Relaxed structures: P21/c As2Se3(010) on P63/mmc MoSe2(0001)

2 cells of As2Se3(010) on 11 of MoSe2(0001), with [100] along [5-4-10]; the film is strained by +2.7% and −2.7% in the plane and +0.3% along its normal. The learned potential PET-MAD placed the film on the substrate, for up to three pairs of terminations. DFT then relaxed up to 6 Å on each side of the interface, with the rest of the substrate held and the rest of the film rigid, and the same atoms of each slab alone.

The interface (40 As, 44 Mo and 148 Se atoms), relaxed in r2SCAN+rVV10:
232
Lattice="-1.655 8.5995 0 -11.5849 -2.8665 0 0 0 64" pbc="T T F"
Se -9.925 -1.911 7.415
Se -11.58 0.955 7.415
Se -8.27 0.955 7.415
Se -4.96 0.955 7.415
Se -1.65 0.955 7.415
Se -9.925 3.822 7.415
Se -6.615 3.822 7.415
Se -3.305 3.822 7.415
Se -8.27 6.688 7.415
Se -4.96 6.688 7.415
Se -1.65 6.688 7.415
Mo -11.582 -0.956 9.069
Mo -8.272 -0.956 9.069
Mo -4.962 -0.956 9.069
Mo -9.927 1.91 9.069
Mo -6.617 1.91 9.069
Mo -3.307 1.91 9.069
Mo -11.582 4.777 9.069
Mo -8.272 4.777 9.069
Mo -4.962 4.777 9.069
Mo -1.652 4.777 9.069
Mo -3.307 7.643 9.069
Se -9.928 -1.912 10.718
Se -11.582 0.954 10.718
Se -8.273 0.954 10.718
Se -4.963 0.954 10.718
Se -1.653 0.954 10.718
Se -9.928 3.821 10.718
Se -6.617 3.821 10.718
Se -3.308 3.821 10.718
Se -8.273 6.687 10.718
Se -4.963 6.687 10.718
Se -1.653 6.687 10.718
Se -11.585 -0.955 14.003
Se -8.275 -0.956 14.003
Se -4.965 -0.955 14.003
Se -9.93 1.911 14.003
Se -6.62 1.911 14.003
Se -3.31 1.911 14.003
Se -11.585 4.777 14.003
Se -8.275 4.778 14.003
Se -4.965 4.777 14.003
Se -1.655 4.777 14.003
Se -3.31 7.644 14.003
Mo -9.93 -1.911 15.662
Mo -11.585 0.956 15.662
Mo -8.275 0.956 15.662
Mo -4.965 0.956 15.662
Mo -1.655 0.956 15.662
Mo -9.93 3.822 15.662
Mo -6.62 3.822 15.662
Mo -3.31 3.822 15.662
Mo -8.275 6.689 15.662
Mo -4.965 6.689 15.662
Mo -1.655 6.689 15.662
Se -11.585 -0.955 17.322
Se -8.275 -0.956 17.322
Se -4.965 -0.955 17.322
Se -9.93 1.911 17.322
Se -6.62 1.911 17.322
Se -3.31 1.911 17.322
Se -11.585 4.777 17.322
Se -8.275 4.778 17.322
Se -4.965 4.777 17.322
Se -1.655 4.777 17.322
Se -3.31 7.644 17.322
Se -9.93 -1.911 20.566
Se -11.585 0.956 20.566
Se -8.275 0.956 20.566
Se -4.965 0.956 20.566
Se -1.655 0.956 20.566
Se -9.93 3.822 20.566
Se -6.62 3.822 20.566
Se -3.31 3.822 20.566
Se -8.275 6.689 20.566
Se -4.965 6.689 20.566
Se -1.655 6.689 20.566
Mo -11.585 -0.955 22.225
Mo -8.275 -0.956 22.225
Mo -4.965 -0.955 22.225
Mo -9.93 1.911 22.225
Mo -6.62 1.911 22.225
Mo -3.31 1.911 22.225
Mo -11.585 4.777 22.225
Mo -8.275 4.778 22.225
Mo -4.965 4.777 22.225
Mo -1.655 4.777 22.225
Mo -3.31 7.644 22.225
Se -9.93 -1.911 23.884
Se -11.585 0.956 23.884
Se -8.275 0.956 23.884
Se -4.965 0.956 23.884
Se -1.655 0.956 23.884
Se -9.93 3.822 23.884
Se -6.62 3.822 23.884
Se -3.31 3.822 23.884
Se -8.275 6.689 23.884
Se -4.965 6.689 23.884
Se -1.655 6.689 23.884
Se -11.587 -0.952 27.134
Se -8.274 -0.951 27.132
Se -4.966 -0.95 27.14
Se -9.935 1.909 27.143
Se -6.625 1.918 27.139
Se -3.31 1.914 27.132
Se -11.584 4.775 27.136
Se -8.275 4.782 27.138
Se -4.965 4.781 27.138
Se -1.653 4.781 27.141
Se -3.312 7.638 27.137
Mo -9.928 -1.908 28.784
Mo -1.657 0.95 28.787
Mo -11.591 0.956 28.802
Mo -8.281 0.953 28.796
Mo -4.966 0.967 28.793
Mo -9.926 3.821 28.796
Mo -6.622 3.831 28.796
Mo -3.307 3.823 28.793
Mo -8.282 6.693 28.794
Mo -4.967 6.689 28.799
Mo -1.657 6.692 28.799
Se -11.585 -0.971 30.441
Se -4.975 -0.941 30.44
Se -6.631 1.919 30.441
Se -3.298 1.911 30.447
Se -11.574 4.787 30.437
Se -8.28 -0.955 30.456
Se -9.933 1.911 30.46
Se -8.276 4.785 30.459
Se -4.958 4.773 30.451
Se -1.659 4.784 30.459
Se -3.316 7.645 30.46
Se -5.167 2.085 33.441
Se -5.983 6.411 33.445
Se -11.827 0.516 33.6
Se -12.683 4.743 33.611
As -6.362 -1.066 34.103
As -7.202 3.199 34.109
As -9.658 -1.938 34.234
As -10.476 2.412 34.285
Se -2.266 0.718 34.533
Se -3.106 5.002 34.553
Se -8.473 1.423 35.231
Se -9.289 5.739 35.202
As -4.242 1.673 35.605
As -5.088 5.951 35.612
As -1.029 2.471 35.681
As -1.881 6.756 35.718
Se -5.602 -0.225 36.228
Se -6.436 4.047 36.225
Se -10.578 -1.498 36.401
Se -11.418 2.816 36.454
Se -2.519 0.087 38.338
Se -3.347 4.387 38.338
Se -7.688 -1.25 38.65
Se -8.515 3.05 38.65
As -1.392 3.236 39.211
As -2.22 7.535 39.211
As -9.797 1.159 39.433
Se -5.577 1.402 39.45
As -10.625 5.458 39.433
Se -6.405 5.701 39.45
Se -10.955 -2.186 40.449
Se -11.783 2.114 40.449
As -3.59 0.447 40.465
As -4.417 4.747 40.465
As -6.773 -0.347 40.683
As -7.601 3.953 40.683
Se -2.301 2.331 41.245
Se -3.128 6.631 41.245
Se -8.727 0.803 41.559
Se -9.555 5.103 41.559
Se -5.282 1.831 43.336
Se -6.11 6.131 43.336
Se -11.706 0.301 43.652
Se -12.534 4.601 43.652
As -6.415 -1.321 44.206
As -7.243 2.978 44.206
As -9.6 -2.105 44.431
Se -2.229 0.518 44.445
As -10.428 2.195 44.431
Se -3.056 4.818 44.445
Se -8.438 1.234 45.442
Se -9.265 5.533 45.442
As -4.216 1.476 45.466
As -5.043 5.775 45.466
As -1.038 2.262 45.685
As -1.865 6.562 45.685
Se -5.504 -0.411 46.239
Se -6.332 3.889 46.239
Se -10.664 -1.749 46.561
Se -11.491 2.551 46.561
Se -2.519 0.087 48.347
Se -3.347 4.387 48.347
Se -7.688 -1.25 48.659
Se -8.515 3.05 48.659
As -1.392 3.236 49.22
As -2.22 7.535 49.22
As -9.797 1.159 49.442
As -10.625 5.458 49.442
Se -5.577 1.402 49.459
Se -6.405 5.701 49.459
Se -10.955 -2.186 50.458
As -3.59 0.447 50.473
Se -11.783 2.114 50.458
As -4.417 4.747 50.473
As -6.773 -0.347 50.692
As -7.601 3.953 50.692
Se -2.301 2.331 51.253
Se -3.128 6.631 51.253
Se -8.727 0.803 51.568
Se -9.555 5.103 51.568
Se -5.379 2.001 53.438
Se -6.207 6.3 53.438
Se -11.822 0.459 53.657
Se -12.65 4.759 53.657
As -6.518 -1.156 54.312
As -7.346 3.144 54.312
As -9.716 -1.936 54.446
As -10.543 2.364 54.446
Se -2.354 0.664 54.561
Se -3.182 4.963 54.561
Se -8.566 1.387 55.471
Se -9.394 5.687 55.471
As -4.346 1.618 55.562
As -5.173 5.917 55.562
As -1.126 2.453 55.706
As -1.954 6.753 55.706
Se -5.621 -0.283 56.359
Se -6.448 4.017 56.359
Se -10.758 -1.565 56.558
Se -11.585 2.735 56.558

The strained slab of P21/c As2Se3(010) alone (40 As and 60 Se atoms), relaxed in r2SCAN+rVV10:
100
Lattice="-1.655 8.5995 0 -11.5849 -2.8665 0 0 0 38.4" pbc="T T F"
Se -5.256 1.968 7.603
Se -6.083 6.268 7.602
Se -11.752 0.378 7.816
Se -12.58 4.678 7.815
As -6.398 -1.214 8.433
As -7.226 3.086 8.432
As -9.611 -2.039 8.603
As -10.438 2.261 8.602
Se -2.258 0.61 8.681
Se -3.085 4.909 8.68
Se -8.452 1.319 9.62
Se -9.28 5.619 9.62
As -4.23 1.575 9.719
As -5.058 5.875 9.718
As -1.047 2.353 9.86
As -1.874 6.653 9.859
Se -5.523 -0.324 10.48
Se -6.351 3.976 10.479
Se -10.643 -1.627 10.714
Se -11.47 2.673 10.714
Se -2.424 0.014 12.584
Se -3.252 4.314 12.584
Se -7.593 -1.323 12.896
Se -8.42 2.977 12.896
As -1.297 3.163 13.457
As -2.125 7.463 13.457
As -9.702 1.086 13.679
Se -5.482 1.329 13.696
As -10.53 5.386 13.679
Se -6.31 5.629 13.696
Se -10.86 -2.259 14.695
As -3.495 0.375 14.711
Se -11.688 2.041 14.695
As -4.322 4.675 14.711
As -6.678 -0.42 14.929
As -7.506 3.88 14.929
Se -2.206 2.259 15.491
Se -3.033 6.559 15.491
Se -8.632 0.731 15.805
Se -9.46 5.03 15.805
Se -5.187 1.759 17.582
Se -6.015 6.058 17.582
Se -11.611 0.228 17.898
Se -12.439 4.528 17.898
As -6.32 -1.394 18.452
As -7.148 2.906 18.452
As -9.505 -2.178 18.677
Se -2.134 0.446 18.691
As -10.333 2.122 18.677
Se -2.961 4.745 18.691
Se -8.343 1.161 19.688
As -4.121 1.403 19.712
Se -9.17 5.461 19.688
As -4.948 5.703 19.712
As -0.943 2.19 19.931
As -1.77 6.489 19.931
Se -5.409 -0.484 20.485
Se -6.237 3.816 20.485
Se -10.569 -1.822 20.807
Se -11.396 2.478 20.807
Se -2.424 0.014 22.593
Se -3.252 4.314 22.593
Se -7.593 -1.323 22.905
Se -8.42 2.977 22.905
As -1.297 3.163 23.466
As -2.125 7.463 23.466
As -9.702 1.086 23.688
Se -5.482 1.329 23.705
As -10.53 5.386 23.688
Se -6.31 5.629 23.705
Se -10.86 -2.259 24.704
As -3.495 0.375 24.72
Se -11.688 2.041 24.704
As -4.322 4.675 24.72
As -6.678 -0.42 24.938
As -7.506 3.88 24.938
Se -2.206 2.259 25.5
Se -3.033 6.559 25.5
Se -8.632 0.731 25.814
Se -9.46 5.03 25.814
Se -5.284 1.928 27.684
Se -6.112 6.228 27.684
Se -11.727 0.387 27.903
Se -12.555 4.686 27.903
As -6.423 -1.229 28.558
As -7.251 3.071 28.558
As -9.621 -2.008 28.692
As -10.448 2.291 28.692
Se -2.259 0.591 28.807
Se -3.087 4.891 28.807
Se -8.471 1.314 29.717
Se -9.299 5.614 29.717
As -4.251 1.545 29.808
As -5.078 5.845 29.808
As -1.031 2.38 29.952
As -1.859 6.68 29.952
Se -5.526 -0.355 30.605
Se -6.353 3.944 30.605
Se -10.663 -1.638 30.804
Se -11.49 2.662 30.804
